Relaxed structures from a DFT study of Cl substituting for Al at the coincidence interface of RhAl(110) with O-terminated α-quartz SiO2(0001)

They can include metastable forms and reference structures, such as a clean host or a free molecule. Learned potentials proposed many of the starting structures, and made any amorphous part.

A periodic cell (Al63ClRh64), relaxed in r2SCAN:
128
Lattice="11.9142 0 0 0 11.9142 0 0 0 11.9142" pbc="T T T"
Rh 5.976 2.974 0.003
Rh 8.916 2.974 0.003
Rh 0.001 5.973 0.002
Rh 2.979 5.971 0.003
Rh 5.959 5.954 0.002
Rh 8.935 5.954 0.001
Rh 0.001 8.915 0.002
Rh 2.978 8.912 0.003
Rh 5.958 8.931 0.002
Rh 8.935 8.931 0.002
Rh 5.976 11.911 0.003
Rh 8.917 11.91 0.002
Cl 1.49 1.484 1.491
Al 4.467 1.485 1.492
Al 7.447 1.485 1.491
Al 10.427 1.485 1.491
Al 1.489 4.462 1.49
Al 4.466 4.462 1.491
Al 7.447 4.463 1.491
Al 10.427 4.462 1.49
Al 1.49 7.442 1.491
Al 4.468 7.442 1.491
Al 7.447 7.442 1.491
Al 10.426 7.443 1.491
Al 1.491 10.422 1.492
Al 4.466 10.422 1.492
Al 7.447 10.421 1.491
Al 10.427 10.423 1.491
Rh 3.038 3.033 3.04
Rh 5.976 2.974 2.98
Rh 8.917 2.974 2.98
Rh 11.855 3.034 3.039
Rh 0.001 5.972 2.979
Rh 2.978 5.97 2.98
Rh 5.959 5.953 2.981
Rh 8.936 5.954 2.981
Rh 0.001 8.914 2.98
Rh 2.978 8.912 2.98
Rh 5.959 8.93 2.981
Rh 8.935 8.931 2.981
Rh 3.039 11.851 3.041
Rh 5.977 11.911 2.98
Rh 8.918 11.91 2.98
Rh 11.855 11.851 3.04
Al 1.49 1.485 4.468
Al 4.467 1.485 4.468
Al 7.447 1.485 4.469
Al 10.428 1.485 4.468
Al 1.489 4.462 4.468
Al 4.467 4.461 4.468
Al 7.447 4.461 4.468
Al 10.428 4.461 4.468
Al 1.49 7.442 4.469
Al 4.466 7.442 4.467
Al 7.447 7.442 4.469
Al 10.428 7.442 4.468
Al 1.49 10.423 4.468
Al 4.467 10.423 4.468
Al 7.447 10.423 4.468
Al 10.427 10.423 4.468
Rh 0.001 2.974 5.978
Rh 2.979 2.974 5.978
Rh 5.959 2.974 5.96
Rh 8.935 2.975 5.96
Rh 0 5.954 5.96
Rh 2.979 5.953 5.96
Rh 5.957 5.952 5.958
Rh 8.937 5.952 5.959
Rh 0 8.931 5.96
Rh 2.98 8.93 5.96
Rh 5.957 8.932 5.959
Rh 8.937 8.932 5.958
Rh 0.001 11.91 5.978
Rh 2.978 11.91 5.978
Rh 5.959 11.91 5.96
Rh 8.936 11.91 5.96
Al 1.49 1.485 7.448
Al 4.468 1.485 7.448
Al 7.447 1.485 7.448
Al 10.426 1.485 7.448
Al 1.489 4.463 7.448
Al 4.466 4.461 7.448
Al 7.447 4.462 7.448
Al 10.428 4.461 7.448
Al 1.49 7.442 7.448
Al 4.467 7.442 7.448
Al 7.447 7.442 7.448
Al 10.427 7.442 7.448
Al 1.49 10.421 7.448
Al 4.466 10.423 7.448
Al 7.447 10.422 7.448
Al 10.428 10.424 7.448
Rh 0.001 2.974 8.918
Rh 2.979 2.974 8.918
Rh 5.958 2.974 8.937
Rh 8.935 2.975 8.937
Rh 0 5.954 8.936
Rh 2.979 5.954 8.936
Rh 5.957 5.952 8.938
Rh 8.937 5.952 8.938
Rh 0 8.931 8.936
Rh 2.979 8.931 8.937
Rh 5.957 8.932 8.938
Rh 8.937 8.933 8.938
Rh 0.001 11.91 8.919
Rh 2.978 11.911 8.919
Rh 5.958 11.91 8.936
Rh 8.935 11.91 8.937
Al 1.49 1.486 10.428
Al 4.466 1.485 10.429
Al 7.447 1.485 10.427
Al 10.427 1.485 10.428
Al 1.489 4.462 10.429
Al 4.466 4.461 10.428
Al 7.447 4.461 10.429
Al 10.427 4.462 10.429
Al 1.49 7.442 10.427
Al 4.466 7.442 10.429
Al 7.447 7.442 10.428
Al 10.428 7.443 10.429
Al 1.491 10.423 10.428
Al 4.466 10.423 10.429
Al 7.447 10.424 10.429
Al 10.427 10.424 10.428
Rh 3.039 3.034 11.857
Rh 11.854 3.033 11.855
Rh 3.039 11.851 11.857
Rh 11.856 11.851 11.857

A periodic cell (Al60ClO72Rh61Si30), relaxed in r2SCAN with the first 38 atoms held:
224
Lattice="0 8.4245 0 -14.8926 0 0 0.5693 0.2004 23.4122" pbc="T T T"
Al -10.177 3.389 0.026
Al -4.3 7.672 0.021
Rh -2.67 1.131 0.125
Al -13.15 7.569 0.123
Rh -14.691 1.071 0.217
Rh -8.863 1.084 0.192
Rh -11.723 1.167 0.22
Rh -5.828 1.233 0.186
Rh -11.788 5.259 0.218
Rh -14.634 5.407 0.199
Rh -8.808 5.444 0.193
Rh -5.75 5.397 0.224
Rh -2.781 5.425 0.198
Si -7.641 7.001 20.704
Si -2.621 7.114 20.727
Si -10.2 2.523 20.787
Si -0.187 2.791 20.788
Si -5.125 2.963 20.756
Si -12.622 6.789 20.821
O -1.437 8.027 21.31
O -3.936 3.695 21.536
O -11.61 2.44 21.59
O -14.025 6.661 21.62
O -8.972 6.839 21.62
O -6.437 7.47 21.654
O -1.427 2.673 21.831
O -6.325 2.757 21.832
O -9.073 2.814 21.922
O -14.063 3.468 21.922
O -3.625 6.866 21.979
O -11.574 7.216 22.04
Al -0.347 7.653 22.608
Al -12.498 3.417 22.828
Al -9.851 7.687 22.899
Al -3.614 3.521 23.243
Al -6.742 3.625 23.315
Al -0.682 3.595 23.274
Al -6.664 7.776 23.361
Al -1.298 1.244 2.145
Al -7.297 1.263 2.138
Al -4.271 1.272 2.084
Rh -2.788 3.342 2.106
Rh -14.706 3.368 2.125
Al -7.269 5.488 2.132
Al -1.308 5.477 2.115
Al -13.213 1.265 2.175
Al -10.24 1.253 2.182
Rh -11.722 3.349 2.183
Rh -8.737 3.377 2.163
Rh -5.781 3.375 2.155
Al -13.211 5.455 2.194
Al -10.244 5.482 2.17
Al -4.279 5.473 2.153
Rh -14.719 7.547 2.183
Rh -11.697 7.571 2.188
Rh -8.748 7.584 2.19
Rh -5.777 7.6 2.162
Rh -2.809 7.601 2.163
Rh -2.811 1.284 4.242
Al -13.221 3.365 4.215
Al -10.253 3.374 4.23
Al -7.267 3.381 4.232
Al -4.303 3.373 4.186
Al -1.306 3.371 4.175
Rh -2.806 5.471 4.231
Al -13.224 7.584 4.213
Al -7.287 7.594 4.231
Al -4.29 7.595 4.211
Al -1.324 7.582 4.215
Rh -14.711 1.263 4.253
Rh -11.732 1.268 4.297
Rh -8.763 1.289 4.296
Rh -5.792 1.276 4.252
Rh -14.721 5.48 4.261
Rh -11.731 5.486 4.282
Rh -8.755 5.482 4.283
Rh -5.79 5.498 4.266
Al -10.229 7.589 4.262
Al -4.334 1.271 6.338
Al -1.316 1.269 6.337
Rh -14.72 3.387 6.283
Rh -11.739 3.381 6.333
Rh -5.807 3.395 6.335
Rh -2.835 3.384 6.271
Rh -14.72 7.597 6.307
Rh -11.748 7.597 6.341
Rh -5.81 7.598 6.34
Rh -2.82 7.59 6.295
Al -13.217 1.273 6.421
Al -10.265 1.276 6.445
Al -7.289 1.275 6.405
Rh -8.776 3.397 6.354
Al -13.237 5.49 6.372
Al -10.253 5.487 6.399
Al -7.289 5.499 6.409
Al -4.311 5.496 6.358
Al -1.331 5.498 6.353
Rh -8.766 7.596 6.367
Rh -2.844 1.268 8.329
Al -1.354 3.383 8.305
Rh -5.792 1.268 8.449
Rh 0.109 1.28 8.391
Al -13.244 3.358 8.419
Al -4.342 3.388 8.401
Rh -11.758 5.464 8.401
Rh -2.846 5.5 8.37
Rh 0.161 5.496 8.38
Al -13.278 7.632 8.449
Al -4.347 7.598 8.433
Al -1.283 7.604 8.449
Rh -11.731 1.285 8.51
Rh -8.737 1.277 8.459
Al -10.266 3.362 8.517
Al -7.309 3.394 8.452
Rh -8.782 5.515 8.475
Rh -5.807 5.517 8.481
Al -10.301 7.611 8.475
Al -7.29 7.616 8.564
Rh -2.864 3.457 10.299
Rh 0.03 3.483 10.265
Rh -11.816 3.346 10.416
Rh -5.803 3.299 10.402
Rh -8.755 3.354 10.414
Rh -11.886 7.363 10.377
Rh -2.782 7.46 10.363
Rh 0.181 7.409 10.502
Rh -8.91 7.57 10.46
Rh -5.713 7.612 10.555
Rh -1.481 1.213 10.68
Al -4.134 1.264 10.652
Al -7.345 5.585 10.655
Al -10.274 5.43 10.793
Al -1.359 5.434 10.845
Al -4.317 5.495 10.846
Al -7.231 1.236 10.864
Al -13.305 5.348 10.871
Al -11.292 1.166 11.438
O -9.887 0.326 12.148
Cl -0.321 2.363 12.213
O -7.125 4.66 12.178
O -12.642 4.436 12.282
O -12.641 1.095 12.516
O -4.02 1.471 12.503
O -10.38 5.639 12.549
O -7.635 1.477 12.574
Al -3.941 3.304 12.643
O -4.627 5.093 12.647
Al -1.545 7.554 12.574
O -1.387 5.689 12.726
O -5.363 7.65 12.765
O 0.085 7.963 13.031
Si -8.762 0.585 13.31
Si -11.454 4.758 13.362
Si -6.081 4.79 13.391
Si -4.395 0.219 13.492
Si -13.613 0.473 13.632
O -2.62 3.496 13.704
O -10.689 3.421 13.892
O -8.111 7.636 13.877
O -5.451 3.328 13.97
Si -1.592 4.66 14.002
O -2.865 7.9 13.972
O -12.583 7.966 14.46
O -9.49 1.248 14.595
O -0.207 4.042 14.557
O -6.768 5.515 14.649
O -14.313 1.475 14.73
O -12.145 5.396 14.681
O -4.858 0.953 14.865
Si -10.223 2.559 15.171
O -2.205 5.612 15.158
Si -7.685 6.779 15.165
Si -5.276 2.428 15.371
Si -0.048 2.736 15.512
Si -12.597 6.728 15.46
Si -2.7 7.087 15.477
O -9.032 6.368 15.977
O -11.522 2.209 16.066
O -6.699 2.407 16.075
O -9.166 3.307 16.15
O -14.079 6.6 16.096
O -4.147 7.035 16.128
O -1.501 2.432 16.178
O -6.736 7.559 16.219
O -4.112 3.054 16.29
O -1.565 7.776 16.383
O -11.545 7.028 16.636
O -13.933 3.142 16.7
Si -7.847 3.019 17.035
Si -2.728 2.876 17.136
Si -10.023 6.939 17.131
Si -5.403 7.369 17.106
Si -12.449 2.837 17.225
Si -0.22 7.243 17.15
O -7.358 4.424 17.638
O -9.58 8.417 17.594
O -11.851 4.23 17.772
O -5.123 0.341 17.862
O -2.414 4.272 17.895
O 0.393 8.536 17.899
O -0.546 6.092 18.222
O -5.521 6.158 18.161
O -2.933 1.732 18.253
O -8.089 1.995 18.255
O -12.53 1.786 18.45
O -10.034 5.991 18.45
Si -8.839 0.696 18.84
Si -6.423 4.992 18.826
Si -4.016 0.771 18.969
Si -11.043 4.867 19.011
Si -1.41 4.953 18.965
Si -13.562 0.718 19.065
O -5.519 3.804 19.422
O -3.289 7.85 19.457
O -7.811 8.084 19.505
O -0.434 3.806 19.566
O -10.171 3.739 19.734
O -12.693 7.968 19.739
O -9.89 1.15 19.992
O -7.326 5.572 20.021
O -12.111 5.452 20.095
O 0.425 1.43 20.203
O -4.7 1.491 20.224
O -2.165 5.653 20.196

A periodic cell (Al61O72Rh61Si30), relaxed in r2SCAN with the first 38 atoms held:
224
Lattice="0 8.4245 0 -14.8926 0 0 0.5693 0.2004 23.4122" pbc="T T T"
Al -10.177 3.389 0.026
Al -4.3 7.672 0.021
Rh -2.67 1.131 0.125
Al -13.15 7.569 0.123
Rh -14.691 1.071 0.217
Rh -8.863 1.084 0.192
Rh -11.723 1.167 0.22
Rh -5.828 1.233 0.186
Rh -11.788 5.259 0.218
Rh -14.634 5.407 0.199
Rh -8.808 5.444 0.193
Rh -5.75 5.397 0.224
Rh -2.781 5.425 0.198
Si -7.641 7.001 20.704
Si -2.621 7.114 20.727
Si -10.2 2.523 20.787
Si -0.187 2.791 20.788
Si -5.125 2.963 20.756
Si -12.622 6.789 20.821
O -1.437 8.027 21.31
O -3.936 3.695 21.536
O -11.61 2.44 21.59
O -14.025 6.661 21.62
O -8.972 6.839 21.62
O -6.437 7.47 21.654
O -1.427 2.673 21.831
O -6.325 2.757 21.832
O -9.073 2.814 21.922
O -14.063 3.468 21.922
O -3.625 6.866 21.979
O -11.574 7.216 22.04
Al -0.347 7.653 22.608
Al -12.498 3.417 22.828
Al -9.851 7.687 22.899
Al -3.614 3.521 23.243
Al -6.742 3.625 23.315
Al -0.682 3.595 23.274
Al -6.664 7.776 23.361
Al -1.289 1.23 2.145
Al -7.288 1.251 2.138
Al -4.261 1.26 2.083
Rh -2.775 3.33 2.104
Rh -14.695 3.353 2.121
Al -7.26 5.475 2.129
Al -1.299 5.461 2.114
Al -13.206 1.249 2.174
Al -10.232 1.24 2.179
Rh -11.712 3.336 2.181
Rh -8.726 3.364 2.159
Rh -5.768 3.363 2.151
Al -13.202 5.439 2.192
Al -10.236 5.467 2.168
Al -4.27 5.46 2.151
Rh -14.708 7.533 2.183
Rh -11.686 7.556 2.18
Rh -8.738 7.573 2.185
Rh -5.766 7.589 2.159
Rh -2.798 7.589 2.158
Rh -5.771 1.256 4.246
Rh -2.789 1.261 4.24
Al -13.206 3.341 4.215
Al -1.286 3.349 4.176
Al -10.238 3.351 4.227
Al -7.247 3.36 4.228
Al -4.281 3.352 4.183
Rh -2.788 5.45 4.226
Al -13.206 7.56 4.206
Al -7.27 7.573 4.223
Al -4.271 7.574 4.204
Al -1.308 7.557 4.21
Rh -14.694 1.239 4.254
Rh -11.716 1.244 4.286
Rh -8.745 1.268 4.29
Rh -14.703 5.452 4.256
Rh -11.715 5.462 4.276
Rh -8.738 5.46 4.273
Rh -5.772 5.476 4.259
Al -10.211 7.567 4.251
Al -4.3 1.246 6.33
Al -1.283 1.237 6.347
Rh -11.718 3.342 6.329
Rh -14.693 3.352 6.292
Rh -8.75 3.367 6.344
Rh -5.774 3.367 6.33
Rh -2.8 3.356 6.265
Al -4.281 5.462 6.349
Rh -14.697 7.553 6.298
Rh -11.723 7.565 6.327
Rh -5.785 7.571 6.325
Rh -2.793 7.555 6.292
Al -13.192 1.241 6.411
Al -10.243 1.245 6.432
Al -7.261 1.247 6.393
Al -13.217 5.447 6.367
Al -10.229 5.453 6.385
Al -7.263 5.47 6.394
Al -1.302 5.455 6.352
Rh -8.743 7.565 6.355
Rh -2.825 1.241 8.313
Al -1.312 3.333 8.328
Rh -8.707 1.243 8.441
Rh -5.761 1.241 8.437
Rh 0.176 1.241 8.401
Al -7.269 3.362 8.433
Al -4.284 3.35 8.411
Rh -11.73 5.414 8.377
Rh -2.808 5.439 8.367
Rh 0.195 5.442 8.403
Al -13.235 7.588 8.404
Al -4.326 7.567 8.402
Al -1.266 7.57 8.416
Rh -11.701 1.24 8.511
Al -13.215 3.312 8.451
Al -10.237 3.322 8.507
Rh -8.755 5.475 8.458
Rh -5.775 5.486 8.459
Al -10.274 7.574 8.46
Al -7.268 7.579 8.546
Rh -11.884 7.275 10.344
Rh -2.798 7.409 10.309
Rh -11.762 3.317 10.423
Rh -8.698 3.335 10.394
Rh -5.736 3.294 10.387
Rh 0.018 3.334 10.359
Rh -2.771 3.397 10.362
Rh 0.214 7.407 10.432
Rh -8.898 7.534 10.445
Rh -5.691 7.582 10.526
Al -7.303 5.558 10.627
Rh -1.412 1.102 10.701
Al -7.196 1.193 10.738
Al -4.082 1.235 10.657
Al -10.235 5.368 10.737
Al -13.336 5.26 10.847
Al -1.3 5.407 10.838
Al -4.267 5.455 10.795
Al -11.393 1.087 11.364
O -9.957 0.319 12.123
O -7.029 4.721 12.185
O -12.654 4.466 12.314
O -7.678 1.548 12.404
O -12.773 0.997 12.457
O -4.098 1.502 12.54
Al -1.045 2.547 12.452
O -10.273 5.545 12.496
Al -1.571 7.723 12.501
Al -3.955 3.325 12.576
O -4.506 5.135 12.67
O -1.494 5.853 12.725
O -5.437 7.639 12.766
Si -8.818 0.744 13.214
O -0.021 7.946 13.283
Si -5.999 4.922 13.388
Si -11.529 5.033 13.352
Si -4.498 0.234 13.492
O -2.333 3.438 13.499
Si -13.813 0.635 13.595
O 0.084 2.007 13.993
O -5.39 3.432 13.995
Si -1.681 4.878 13.989
O -8.167 7.891 13.984
O -2.968 7.966 13.985
O -12.259 6.221 14.188
O -9.564 1.665 14.311
O -11.06 3.881 14.391
O -6.728 5.687 14.604
O -0.297 4.413 14.676
O -4.995 0.974 14.849
O -13.032 0.231 14.95
O -2.618 5.566 15.078
Si -10.249 2.778 15.229
Si -7.703 6.898 15.158
Si -5.31 2.467 15.353
Si -0.132 2.956 15.37
Si -12.69 7.137 15.425
Si -2.834 7.121 15.446
O -9.047 6.384 15.916
O -6.713 2.481 16.077
O -1.481 2.538 16.148
O -14.034 6.605 16.148
O -11.303 2.097 16.244
O -4.088 3.031 16.239
O -9.125 3.444 16.172
O -4.22 7.163 16.193
O -13.777 2.937 16.328
O -6.811 7.619 16.302
O -1.574 7.663 16.277
O -11.52 7.178 16.509
Si -2.744 2.87 17.132
Si -7.844 3.077 17.064
Si -10.037 6.954 17.071
Si -0.263 7.193 17.137
Si -12.424 2.744 17.185
Si -5.477 7.435 17.178
O -9.543 8.393 17.594
O -7.336 4.468 17.664
O -11.993 4.186 17.768
O -5.191 0.4 17.937
O -2.486 4.243 17.934
O 0.247 8.492 17.947
O -2.911 1.667 18.183
O -8.099 2.012 18.244
O -0.592 6.005 18.156
O -5.527 6.205 18.215
O -10.137 5.946 18.336
O -12.677 1.752 18.412
Si -8.829 0.7 18.836
Si -6.408 5.012 18.859
Si -4.006 0.768 18.977
Si -11.115 4.833 18.968
Si -1.446 4.92 18.977
Si -13.656 0.671 19.075
O -5.508 3.803 19.416
O -3.283 7.837 19.441
O -0.449 3.77 19.535
O -7.801 8.086 19.503
O -10.22 3.717 19.691
O -12.731 7.946 19.711
O -9.888 1.153 19.98
O -7.333 5.56 20.047
O -12.128 5.451 20.081
O 0.392 1.404 20.233
O -4.635 1.508 20.241
O -2.156 5.649 20.206

A periodic cell (Al60ClO72Rh61Si30), relaxed in r2SCAN with the first 38 atoms held:
224
Lattice="0 8.4245 0 -14.8926 0 0 0.5693 0.2004 23.4122" pbc="T T T"
Al -10.177 3.389 0.026
Al -4.3 7.672 0.021
Rh -2.67 1.131 0.125
Al -13.15 7.569 0.123
Rh -14.691 1.071 0.217
Rh -8.863 1.084 0.192
Rh -11.723 1.167 0.22
Rh -5.828 1.233 0.186
Rh -11.788 5.259 0.218
Rh -14.634 5.407 0.199
Rh -8.808 5.444 0.193
Rh -5.75 5.397 0.224
Rh -2.781 5.425 0.198
Si -7.641 7.001 20.704
Si -2.621 7.114 20.727
Si -10.2 2.523 20.787
Si -0.187 2.791 20.788
Si -5.125 2.963 20.756
Si -12.622 6.789 20.821
O -1.437 8.027 21.31
O -3.936 3.695 21.536
O -11.61 2.44 21.59
O -14.025 6.661 21.62
O -8.972 6.839 21.62
O -6.437 7.47 21.654
O -1.427 2.673 21.831
O -6.325 2.757 21.832
O -9.073 2.814 21.922
O -14.063 3.468 21.922
O -3.625 6.866 21.979
O -11.574 7.216 22.04
Al -0.347 7.653 22.608
Al -12.498 3.417 22.828
Al -9.851 7.687 22.899
Al -3.614 3.521 23.243
Al -6.742 3.625 23.315
Al -0.682 3.595 23.274
Al -6.664 7.776 23.361
Al -7.28 1.248 2.137
Al -1.286 1.228 2.144
Al -4.258 1.258 2.082
Rh -2.771 3.328 2.106
Rh -14.69 3.355 2.127
Al -7.258 5.472 2.13
Al -4.265 5.457 2.15
Al -1.296 5.46 2.115
Al -13.203 1.248 2.174
Al -10.228 1.238 2.178
Rh -11.709 3.334 2.189
Rh -8.721 3.363 2.16
Rh -5.761 3.361 2.153
Al -13.198 5.438 2.194
Al -10.233 5.465 2.17
Rh -14.701 7.531 2.189
Rh -11.684 7.556 2.188
Rh -8.735 7.57 2.186
Rh -5.76 7.586 2.157
Rh -2.79 7.586 2.16
Rh -2.786 1.259 4.243
Al -13.202 3.343 4.221
Al -4.273 3.348 4.189
Al -1.284 3.347 4.175
Al -10.228 3.352 4.23
Al -7.236 3.357 4.225
Rh -2.781 5.447 4.234
Al -13.198 7.558 4.218
Al -7.259 7.57 4.219
Al -4.264 7.572 4.2
Al -1.299 7.557 4.218
Rh -14.689 1.238 4.255
Rh -11.71 1.244 4.303
Rh -8.735 1.263 4.284
Rh -5.759 1.252 4.252
Rh -14.697 5.454 4.269
Rh -11.71 5.459 4.29
Rh -8.731 5.457 4.276
Rh -5.761 5.473 4.259
Al -10.208 7.562 4.257
Al -1.299 1.235 6.341
Rh -14.695 3.344 6.299
Rh -2.79 3.346 6.287
Rh -8.737 3.364 6.338
Rh -5.761 3.36 6.334
Rh -14.685 7.561 6.32
Rh -8.726 7.561 6.345
Rh -5.766 7.568 6.324
Rh -2.793 7.56 6.295
Al -13.198 1.236 6.391
Al -10.212 1.244 6.404
Al -7.243 1.246 6.39
Al -4.277 1.243 6.365
Rh -11.712 3.364 6.356
Al -13.202 5.457 6.386
Al -10.227 5.456 6.398
Al -7.24 5.462 6.385
Al -4.273 5.456 6.357
Al -1.305 5.452 6.351
Rh -11.713 7.551 6.362
Rh -11.718 1.245 8.413
Rh -8.695 1.229 8.431
Rh -5.746 1.232 8.441
Rh -2.755 1.208 8.4
Rh 0.196 1.227 8.423
Al -13.235 3.344 8.425
Al -4.268 3.338 8.418
Al -1.315 3.324 8.357
Al -7.26 3.353 8.44
Rh 0.19 5.448 8.39
Rh -8.732 5.478 8.426
Rh -2.798 5.451 8.376
Al -4.312 7.558 8.43
Al -1.271 7.56 8.392
Al -10.205 3.316 8.489
Rh -11.725 5.446 8.511
Rh -5.757 5.476 8.466
Al -13.197 7.557 8.493
Al -10.222 7.576 8.474
Al -7.222 7.573 8.509
Rh 0.06 3.412 10.318
Rh -2.751 7.462 10.344
Rh -11.784 3.274 10.378
Rh -5.724 3.283 10.383
Rh -8.708 3.367 10.395
Rh -2.808 3.388 10.363
Rh 0.131 7.375 10.416
Rh -8.768 7.525 10.452
Rh -11.694 7.576 10.459
Rh -5.705 7.593 10.527
Al -7.276 5.518 10.631
Al -13.462 1.19 10.674
Al -4.077 1.198 10.701
Al -13.246 5.42 10.706
Al -10.191 5.411 10.669
Al -7.212 1.236 10.836
Rh -1.335 1.217 10.802
Al -1.396 5.378 10.847
Al -4.261 5.488 10.85
Cl -11.383 1.311 11.677
O -14.298 1.264 12.238
O -12.793 4.438 12.153
O -7.147 4.756 12.232
O -10.618 5.728 12.335
O -9.297 8.064 12.297
O -4.169 1.434 12.541
O -7.657 1.647 12.5
Al -1.89 7.436 12.614
Al -4.033 3.264 12.665
O -4.61 5.103 12.662
O -1.567 5.603 12.68
O -5.552 7.635 12.723
Si -11.634 4.871 13.239
Si -8.595 0.615 13.346
Si -6.083 4.892 13.417
Si -4.618 0.192 13.518
O -2.611 3.347 13.622
O -0.549 7.809 13.604
Si -14.309 0.496 13.681
O -10.816 3.655 13.917
O -5.495 3.391 14.001
Si -1.72 4.613 13.974
O -3.174 7.793 13.999
O -12.904 8.209 14.116
O -9.656 1.384 14.328
O -12.361 5.659 14.439
O -7.717 8.132 14.362
O -0.295 4.111 14.535
O -6.739 5.654 14.672
O 0.249 1.538 14.849
O -5.036 0.955 14.888
Si -10.331 2.636 15.07
O -2.43 5.527 15.111
Si -12.722 7.016 15.211
Si -7.64 6.872 15.325
Si -5.402 2.448 15.381
Si -2.862 7.017 15.488
Si -0.21 2.872 15.578
O -9.113 6.421 15.848
O -11.641 2.238 15.945
O -6.841 2.441 16.037
O -14.103 6.841 16.035
O -9.283 3.295 16.137
O -4.27 6.985 16.22
O -1.652 2.637 16.252
O -4.269 3.062 16.347
O -11.56 7.307 16.291
O -1.712 7.7 16.38
O -6.853 7.365 16.633
O -14.019 3.222 16.703
Si -7.96 3.045 17.029
Si -10.133 7.011 16.975
Si -0.325 7.242 17.117
Si -12.538 2.803 17.162
Si -2.895 2.954 17.212
Si -5.417 7.29 17.317
O -7.417 4.439 17.645
O -9.624 8.424 17.568
O -11.922 4.143 17.794
O -5.166 0.309 17.981
O -2.615 4.324 18.02
O 0.175 8.491 18.012
O -0.572 5.964 18.071
O -8.155 2.005 18.246
O -12.629 1.668 18.305
O -3.002 1.757 18.28
O -10.24 6.013 18.259
O -5.427 6.069 18.363
Si -8.877 0.683 18.821
Si -6.469 4.94 18.862
Si -4.026 0.767 19.029
Si -11.096 4.848 18.973
Si -1.446 4.936 18.958
Si -13.642 0.67 19.05
O -5.602 3.7 19.404
O -3.263 7.843 19.449
O -0.48 3.763 19.537
O -7.847 8.075 19.501
O -10.18 3.762 19.73
O -12.73 7.939 19.707
O -9.918 1.15 19.982
O -7.369 5.545 20.047
O -12.117 5.447 20.097
O 0.461 1.437 20.234
O -2.086 5.678 20.224
O -4.662 1.469 20.314
